Relaxed structures: Pmmn RuB2(110) on P4mm PbTiO3(100)

3 cells of RuB2(110) on 4 of PbTiO3(100), with [001] along [010]; the film is strained by +1.0% and −3.5% in the plane and +0.7% along its normal. The learned potential PET-MAD placed the film on the substrate, for up to three pairs of terminations. DFT then relaxed up to 6 Å on each side of the interface, with the rest of the substrate held and the rest of the film rigid, and the same atoms of each slab alone.

The interface (60 B, 60 O, 20 Pb, 30 Ru and 20 Ti atoms), relaxed in r2SCAN+rVV10:
190
Lattice="3.8953 0 0 0 16.5318 0 0 0 44.8" pbc="T T F"
O 1.945 2.581 7.299
Pb 0.01 3.959 7.31
O 1.945 6.714 7.299
Pb 0.01 8.092 7.31
O 1.945 10.847 7.299
Pb 0.01 12.225 7.31
O 1.945 14.98 7.299
Pb 0.01 16.358 7.31
Ti 1.952 2.214 9.146
Ti 1.952 6.347 9.146
Ti 1.952 10.479 9.146
Ti 1.952 14.613 9.146
O 1.941 0.439 9.159
O 3.893 2.579 9.178
O 1.941 4.572 9.159
O 3.893 6.712 9.178
O 1.941 8.704 9.159
O 3.893 10.844 9.178
O 1.941 12.838 9.159
O 3.893 14.977 9.178
O 1.944 2.558 11.15
Pb 0.008 4.118 11.174
O 1.944 6.691 11.15
Pb 0.008 8.251 11.174
O 1.944 10.824 11.15
Pb 0.008 12.384 11.174
O 1.944 14.957 11.15
Pb 0.008 16.517 11.174
O 1.948 0.443 13.084
Ti 1.948 2.231 13.084
O 0 2.542 13.084
O 1.948 4.576 13.084
Ti 1.948 6.364 13.084
O 0 6.676 13.084
O 1.948 8.709 13.084
Ti 1.948 10.496 13.084
O 0 10.808 13.084
O 1.948 12.842 13.084
Ti 1.948 14.629 13.084
O 0 14.941 13.084
Pb 0 0.016 15.032
O 1.948 2.542 15.032
Pb 0 4.149 15.032
O 1.948 6.676 15.032
Pb 0 8.282 15.032
O 1.948 10.808 15.032
Pb 0 12.415 15.032
O 1.948 14.941 15.032
O 1.948 0.443 16.98
Ti 1.948 2.231 16.98
O 0 2.542 16.98
O 1.948 4.576 16.98
Ti 1.948 6.364 16.98
O 0 6.676 16.98
O 1.948 8.709 16.98
Ti 1.948 10.496 16.98
O 0 10.808 16.98
O 1.948 12.842 16.98
Ti 1.948 14.629 16.98
O 0 14.941 16.98
Pb 0 0.016 18.927
O 1.948 2.542 18.927
Pb 0 4.149 18.927
O 1.948 6.676 18.927
Pb 0 8.282 18.927
O 1.948 10.808 18.927
Pb 0 12.415 18.927
O 1.948 14.941 18.927
Ti 1.924 10.464 20.827
O 3.891 10.701 20.779
O 1.953 12.806 20.791
Ti 1.945 14.574 20.844
O 0.007 14.944 20.82
O 1.946 0.534 20.898
Ti 1.936 2.275 20.927
Ti 1.907 6.418 20.899
O 0.015 6.599 20.912
O 1.954 8.63 20.869
O 0 2.634 20.991
O 1.972 4.6 20.98
O 1.95 10.751 22.674
O 1.974 14.888 22.731
Pb 3.79 4.248 22.803
Pb 3.841 8.765 22.805
Pb 3.833 12.485 22.816
Pb 0.01 16.384 22.869
O 1.96 2.602 23.035
O 1.974 6.495 22.987
O 1.944 8.782 24.399
O 3.865 10.669 24.476
O 1.963 12.652 24.465
O 0.029 14.656 24.554
Ti 1.789 10.638 24.743
Ti 1.957 14.436 24.743
O 1.94 0.154 24.773
Ti 1.952 1.909 24.848
Ti 1.983 6.908 24.752
O 0.007 2.197 25.108
O 0.042 7.222 25.174
O 2.382 5.112 25.438
B 0.085 2.149 26.577
B 0.095 7.47 26.606
B 2.913 4.801 26.693
B 2.995 10.325 26.998
B 0.225 13.072 27.008
B 2.996 15.819 27.066
Ru 1.006 0.117 27.368
Ru 0.996 5.618 27.413
Ru 2.123 8.417 27.389
Ru 2.189 13.932 27.44
Ru 2.055 2.822 27.453
Ru 1.057 11.1 27.452
B 3.008 0.965 27.679
B 0.085 3.665 27.656
B 0.175 9.134 27.689
B 3.036 11.939 27.732
B 2.98 6.444 27.776
B 0.221 14.67 27.765
B 0.201 0.545 29.264
B 3.028 3.286 29.271
B 0.162 6.029 29.268
B 3.018 8.768 29.27
B 0.175 11.539 29.331
B 3.043 14.306 29.347
Ru 2.192 1.298 29.838
Ru 1.031 4.071 29.801
Ru 2.161 6.817 29.815
Ru 1.026 9.557 29.832
Ru 2.17 12.337 29.839
Ru 1.054 15.101 29.833
B 0.192 2.119 30.259
B 3.022 4.864 30.27
B 0.172 7.615 30.272
B 3.016 10.366 30.273
B 0.183 13.138 30.289
B 3.046 15.916 30.28
B 3.017 1.732 31.763
B 0.188 4.488 31.764
B 3.017 7.243 31.763
B 0.188 9.998 31.764
B 3.017 12.754 31.763
B 0.188 15.509 31.764
Ru 1.018 2.534 32.246
Ru 2.187 5.288 32.248
Ru 1.018 8.045 32.246
Ru 2.187 10.798 32.248
Ru 1.018 13.555 32.246
Ru 2.187 16.309 32.248
B 0.188 0.579 32.728
B 3.016 3.332 32.731
B 0.188 6.09 32.728
B 3.016 8.842 32.731
B 0.188 11.6 32.728
B 3.016 14.353 32.731
B 3.022 0.21 34.209
B 0.186 2.967 34.208
B 3.022 5.721 34.209
B 0.186 8.477 34.208
B 3.022 11.231 34.209
B 0.186 13.988 34.208
Ru 1.024 1.012 34.655
Ru 2.185 3.766 34.659
Ru 1.024 6.522 34.655
Ru 2.185 9.276 34.659
Ru 1.024 12.033 34.655
Ru 2.185 14.787 34.659
B 3.021 1.801 35.18
B 0.189 4.557 35.179
B 3.021 7.312 35.18
B 0.189 10.067 35.179
B 3.021 12.822 35.18
B 0.189 15.578 35.179
B 0.21 1.399 36.784
B 3.003 4.157 36.781
B 0.21 6.91 36.784
B 3.003 9.667 36.781
B 0.21 12.421 36.784
B 3.003 15.178 36.781
Ru 2.193 2.191 37.077
Ru 1.019 4.949 37.074
Ru 2.193 7.701 37.077
Ru 1.019 10.46 37.074
Ru 2.193 13.212 37.077
Ru 1.019 15.97 37.074
B 2.996 0.271 37.493
B 0.213 3.025 37.494
B 2.996 5.781 37.493
B 0.213 8.535 37.494
B 2.996 11.292 37.493
B 0.213 14.046 37.494

The strained slab of Pmmn RuB2(110) alone (60 B and 30 Ru atoms), relaxed in r2SCAN+rVV10:
90
Lattice="3.8953 0 0 0 16.5318 0 0 0 24" pbc="T T F"
B 2.951 4.756 6.717
B 2.929 6.437 6.71
B 0.195 7.592 6.728
B 2.994 10.297 6.741
B 0.192 13.058 6.741
B 2.983 15.811 6.743
B 0.179 2.043 6.751
Ru 0.951 5.629 7.139
Ru 1.004 0.113 7.182
Ru 2.14 2.838 7.191
Ru 2.162 8.411 7.178
Ru 1.009 11.123 7.175
Ru 2.173 13.871 7.18
B 2.975 0.896 7.482
B 0.163 3.678 7.504
B 0.195 9.155 7.505
B 2.987 11.921 7.475
B 0.194 14.677 7.461
B 0.183 6.016 9.049
B 0.169 0.502 9.07
B 3.004 3.257 9.072
B 3.006 8.739 9.064
B 0.174 11.521 9.064
B 3.011 14.275 9.062
Ru 2.158 1.283 9.599
Ru 1.021 4.049 9.581
Ru 2.154 6.804 9.622
Ru 1.025 9.559 9.589
Ru 2.163 12.31 9.589
Ru 1.022 15.067 9.583
B 0.165 2.101 10.044
B 3.014 4.874 10.017
B 0.168 7.599 10.019
B 3.015 10.359 10.04
B 0.169 13.118 10.04
B 3.015 15.873 10.042
B 3.006 1.718 11.527
B 0.177 4.473 11.528
B 3.006 7.228 11.527
B 0.177 9.983 11.528
B 3.006 12.739 11.527
B 0.177 15.494 11.528
Ru 1.007 2.519 12.01
Ru 2.176 5.273 12.012
Ru 1.007 8.03 12.01
Ru 2.176 10.783 12.012
Ru 1.007 13.54 12.01
Ru 2.176 16.294 12.012
B 0.178 0.564 12.493
B 3.005 3.317 12.495
B 0.178 6.075 12.493
B 3.005 8.828 12.495
B 0.178 11.585 12.493
B 3.005 14.338 12.495
B 3.012 0.195 13.973
B 0.176 2.952 13.973
B 3.012 5.706 13.973
B 0.176 8.463 13.973
B 3.012 11.217 13.973
B 0.176 13.973 13.973
Ru 1.013 0.997 14.419
Ru 2.174 3.751 14.423
Ru 1.013 6.507 14.419
Ru 2.174 9.262 14.423
Ru 1.013 12.018 14.419
Ru 2.174 14.772 14.423
B 3.01 1.786 14.944
B 0.178 4.542 14.943
B 3.01 7.297 14.944
B 0.178 10.053 14.943
B 3.01 12.807 14.944
B 0.178 15.563 14.943
B 0.199 1.385 16.548
B 2.993 4.142 16.545
B 0.199 6.895 16.548
B 2.993 9.652 16.545
B 0.199 12.406 16.548
B 2.993 15.163 16.545
Ru 2.183 2.176 16.841
Ru 1.008 4.934 16.838
Ru 2.183 7.687 16.841
Ru 1.008 10.445 16.838
Ru 2.183 13.197 16.841
Ru 1.008 15.955 16.838
B 2.986 0.256 17.257
B 0.202 3.01 17.258
B 2.986 5.766 17.257
B 0.202 8.52 17.258
B 2.986 11.277 17.257
B 0.202 14.031 17.258

The interface (60 B, 60 O, 20 Pb, 30 Ru and 20 Ti atoms), relaxed in r2SCAN+rVV10:
190
Lattice="3.8953 0 0 0 16.5318 0 0 0 44.8" pbc="T T F"
O 0.003 2.51 7.143
O 0.003 6.643 7.143
O 0.003 10.776 7.143
O 0.003 14.909 7.143
O 1.948 0.468 7.253
Ti 1.946 2.236 7.331
O 1.948 4.601 7.253
Ti 1.946 6.369 7.331
O 1.948 8.734 7.253
Ti 1.946 10.502 7.331
O 1.948 12.867 7.253
Ti 1.946 14.635 7.331
Pb 0 0.076 8.996
Pb 0 4.209 8.996
Pb 0 8.342 8.996
Pb 0 12.475 8.996
O 1.948 2.512 9.141
O 1.948 6.645 9.141
O 1.948 10.778 9.141
O 1.948 14.911 9.141
O 1.946 0.462 11.107
Ti 1.941 2.227 11.126
O 0.001 2.549 11.104
O 1.946 4.594 11.107
Ti 1.941 6.36 11.126
O 0.001 6.682 11.104
O 1.946 8.727 11.107
Ti 1.941 10.492 11.126
O 0.001 10.815 11.104
O 1.946 12.86 11.107
Ti 1.941 14.626 11.126
O 0.001 14.948 11.104
Pb 0 0.016 13.04
O 1.948 2.542 13.04
Pb 0 4.149 13.04
O 1.948 6.676 13.04
Pb 0 8.282 13.04
O 1.948 10.808 13.04
Pb 0 12.415 13.04
O 1.948 14.941 13.04
O 1.948 0.443 14.988
Ti 1.948 2.231 14.988
O 0 2.542 14.988
O 1.948 4.576 14.988
Ti 1.948 6.364 14.988
O 0 6.676 14.988
O 1.948 8.709 14.988
Ti 1.948 10.496 14.988
O 0 10.808 14.988
O 1.948 12.842 14.988
Ti 1.948 14.629 14.988
O 0 14.941 14.988
Pb 0 0.016 16.935
O 1.948 2.542 16.935
Pb 0 4.149 16.935
O 1.948 6.676 16.935
Pb 0 8.282 16.935
O 1.948 10.808 16.935
Pb 0 12.415 16.935
O 1.948 14.941 16.935
O 1.948 0.443 18.883
Ti 1.948 2.231 18.883
O 0 2.542 18.883
O 1.948 4.576 18.883
Ti 1.948 6.364 18.883
O 0 6.676 18.883
O 1.948 8.709 18.883
Ti 1.948 10.496 18.883
O 0 10.808 18.883
O 1.948 12.842 18.883
Ti 1.948 14.629 18.883
O 0 14.941 18.883
Pb 3.864 0.074 20.85
O 1.962 2.562 20.784
Pb 3.889 4.12 20.835
Pb 0.033 8.34 20.85
O 1.933 10.828 20.784
Pb 0.007 12.386 20.835
O 1.985 6.649 20.868
O 1.911 14.915 20.868
O 0.007 2.475 22.635
O 3.888 10.741 22.635
Ti 2 6.42 22.73
Ti 1.899 14.687 22.73
O 1.91 0.365 22.767
Ti 1.919 2.182 22.773
O 2 4.65 22.817
O 1.985 8.631 22.767
Ti 1.978 10.448 22.773
O 1.896 12.916 22.818
O 0.073 6.672 22.921
O 3.823 14.938 22.922
O 2.011 2.553 24.563
O 1.884 10.818 24.563
Pb 3.827 4.067 24.707
Pb 0.071 12.334 24.706
Pb 3.764 0.196 24.792
Pb 0.135 8.462 24.793
O 2.209 6.803 25.23
O 1.688 15.069 25.23
B 2.336 6.702 26.608
B 1.562 14.968 26.608
B 2.526 1.239 27.245
B 1.373 9.505 27.245
B 1.418 4.003 27.256
B 2.481 12.268 27.256
Ru 3.333 4.811 27.613
Ru 0.565 13.077 27.612
Ru 0.607 2.052 27.663
Ru 0.498 7.584 27.665
Ru 3.291 10.318 27.663
Ru 3.4 15.85 27.665
B 1.445 0.064 27.921
B 1.423 5.685 27.882
B 2.454 8.329 27.922
B 2.475 13.951 27.882
B 2.518 2.849 27.977
B 1.381 11.115 27.978
B 1.429 2.483 29.548
B 2.473 5.265 29.482
B 1.42 7.984 29.505
B 2.469 10.749 29.548
B 1.426 13.53 29.482
B 2.479 16.25 29.505
Ru 0.577 0.514 30.049
Ru 0.573 6.019 30.044
Ru 3.322 8.78 30.049
Ru 3.325 14.286 30.043
Ru 3.335 3.283 30.051
Ru 0.563 11.548 30.052
B 2.482 1.316 30.495
B 1.434 4.092 30.489
B 2.476 6.831 30.486
B 1.417 9.582 30.496
B 2.465 12.358 30.489
B 1.423 15.097 30.487
B 1.417 0.942 31.981
B 2.483 3.697 31.982
B 1.417 6.452 31.981
B 2.483 9.207 31.982
B 1.417 11.963 31.981
B 2.483 14.718 31.982
Ru 3.313 1.743 32.464
Ru 0.587 4.497 32.465
Ru 3.313 7.254 32.464
Ru 0.587 10.007 32.465
Ru 3.313 12.764 32.464
Ru 0.587 15.518 32.465
B 1.415 2.541 32.948
B 2.483 5.299 32.946
B 1.415 8.051 32.948
B 2.483 10.809 32.946
B 1.415 13.562 32.948
B 2.483 16.32 32.946
B 2.481 2.176 34.426
B 1.422 4.93 34.426
B 2.481 7.686 34.426
B 1.422 10.44 34.426
B 2.481 13.197 34.426
B 1.422 15.951 34.426
Ru 3.319 0.221 34.873
Ru 0.585 2.975 34.876
Ru 3.319 5.731 34.873
Ru 0.585 8.485 34.876
Ru 3.319 11.242 34.873
Ru 0.585 13.996 34.876
B 1.42 1.01 35.398
B 2.484 3.766 35.396
B 1.42 6.521 35.398
B 2.484 9.276 35.396
B 1.42 12.031 35.398
B 2.484 14.787 35.396
B 2.505 0.609 37.001
B 1.403 3.365 36.999
B 2.505 6.119 37.001
B 1.403 8.876 36.999
B 2.505 11.63 37.001
B 1.403 14.387 36.999
Ru 0.593 1.4 37.294
Ru 3.314 4.158 37.292
Ru 0.593 6.91 37.294
Ru 3.314 9.669 37.292
Ru 0.593 12.421 37.294
Ru 3.314 15.179 37.292
B 2.508 2.233 37.712
B 1.396 4.99 37.711
B 2.508 7.744 37.712
B 1.396 10.501 37.711
B 2.508 13.255 37.712
B 1.396 16.011 37.711
